Relaxed crystal structures

SrCu2SiSe4 (Ama2), relaxed in HSE06:
{"group": "Ama2", "cell": {"a": 10.952, "b": 10.981, "c": 6.6}, "sites": [["Sr", "4a", 0, 0, 0], ["Cu", "8c", 0.1296, 0.2682, 0.6795], ["Si", "4b", 0.25, 0.1455, 0.2019], ["Se", "4b", 0.25, 0.9488, 0.315], ["Se", "4b", 0.25, 0.1124, 0.856], ["Se", "8c", 0.0811, 0.24, 0.3221]]}

SrCu2SiSe4 (Ama2), relaxed in HSE06:
{"group": "Ama2", "cell": {"a": 10.722, "b": 10.806, "c": 6.513}, "sites": [["Sr", "4a", 0, 0, 0], ["Cu", "8c", 0.1284, 0.2866, 0.9133], ["Si", "4b", 0.25, 0.1446, 0.4073], ["Se", "4b", 0.25, 0.9551, 0.2519], ["Se", "4b", 0.25, 0.111, 0.7518], ["Se", "8c", 0.0826, 0.2477, 0.274]]}

LiCuB2Se4 (I-4), relaxed in HSE06:
{"group": "I-4", "cell": {"a": 5.441, "c": 9.305}, "sites": [["Cu", "2a", 0, 0, 0], ["Li", "2c", 0, 0.5, 0.25], ["B", "2b", 0, 0, 0.5], ["B", "2d", 0, 0.5, 0.75], ["Se", "8g", 0.3073, 0.2484, 0.1251]]}

LiCuAl2Se4 (Pc), relaxed in HSE06:
{"group": "Pn", "cell": {"a": 8.071, "b": 6.832, "c": 6.544, "beta": 90.12}, "sites": [["Cu", "2a", 0.623, 0.8389, 0], ["Li", "2a", 0.8754, 0.3375, -0.0032], ["Al", "2a", 0.1256, 0.8273, -0.0039], ["Al", "2a", 0.3737, 0.3235, -0.0035], ["Se", "2a", 0.1175, 0.8264, 0.3636], ["Se", "2a", 0.3767, 0.3154, 0.3641], ["Se", "2a", 0.6319, 0.8419, 0.3741], ["Se", "2a", 0.871, 0.3411, 0.385]]}

CuBe2AlSe4 (Pc), relaxed in HSE06:
{"group": "Pn", "cell": {"a": 7.579, "b": 6.536, "c": 6.249, "beta": 89.93}, "sites": [["Cu", "2a", 0.625, 0.8364, 0], ["Al", "2a", 0.8765, 0.3373, -0.0075], ["Be", "2a", 0.1259, 0.8231, -0.0076], ["Be", "2a", 0.3752, 0.3333, -0.0071], ["Se", "2a", 0.1139, 0.8177, 0.3523], ["Se", "2a", 0.3883, 0.3229, 0.3526], ["Se", "2a", 0.6373, 0.8483, 0.3857], ["Se", "2a", 0.8633, 0.3438, 0.3775]]}

LiCuB2Se4 (Pc), relaxed in HSE06:
{"group": "Pn", "cell": {"a": 7.609, "b": 6.095, "c": 5.98, "beta": 90.08}, "sites": [["Cu", "2a", 0.623, 0.8366, 0.988], ["Li", "2a", 0.878, 0.3297, 0.9837], ["B", "2a", 0.1254, 0.812, -0.0159], ["B", "2a", 0.3733, 0.3099, -0.0162], ["Se", "2a", 0.0985, 0.7999, 0.3335], ["Se", "2a", 0.398, 0.2979, 0.3334], ["Se", "2a", 0.6529, 0.8621, 0.3863], ["Se", "2a", 0.8491, 0.3608, 0.3911]]}

CuBe2AlSe4 (Pmn21), relaxed in HSE06:
{"group": "Pmn2_1", "cell": {"a": 7.551, "b": 6.578, "c": 6.251}, "sites": [["Be", "4b", 0.2499, 0.1599, 0], ["Cu", "2a", 0, 0.6619, -0.0082], ["Al", "2a", 0, 0.3265, 0.5001], ["Se", "2a", 0, 0.3119, 0.1153], ["Se", "2a", 0, 0.6771, 0.6069], ["Se", "4b", 0.2506, 0.1518, 0.64]]}

CuBe2AlSe4 (Cmc21), relaxed in HSE06:
{"group": "Cmc2_1", "cell": {"a": 7.544, "b": 13.147, "c": 6.254}, "sites": [["Be", "8b", 0.2457, 0.0801, 0], ["Cu", "4a", 0, 0.3319, 0.9889], ["Al", "4a", 0, 0.1632, 0.4998], ["Se", "4a", 0, 0.1588, 0.1149], ["Se", "4a", 0, 0.3399, 0.6057], ["Se", "8b", 0.2522, 0.076, 0.64]]}

CuBe2AlSe4 (I-42m), relaxed in HSE06:
{"group": "I-42m", "cell": {"a": 5.355, "c": 10.818}, "sites": [["Cu", "2a", 0, 0, 0], ["Al", "2b", 0, 0, 0.5], ["Be", "4d", 0, 0.5, 0.25], ["Se", "8i", 0.2515, 0.2515, 0.1359]]}

CuBe2AlSe4 (P2221), relaxed in HSE06:
{"group": "P222_1", "cell": {"a": 5.368, "b": 10.815, "c": 5.343}, "sites": [["Cu", "2c", 0, 0.1364, 0.25], ["Al", "2d", 0.5, 0.8659, 0.25], ["Be", "2c", 0, 0.6155, 0.25], ["Be", "2d", 0.5, 0.385, 0.25], ["Se", "2a", 0.2499, 0, 0], ["Se", "4e", 0.7502, 0.2706, -0.0018], ["Se", "2b", 0.2464, 0.5, 0]]}
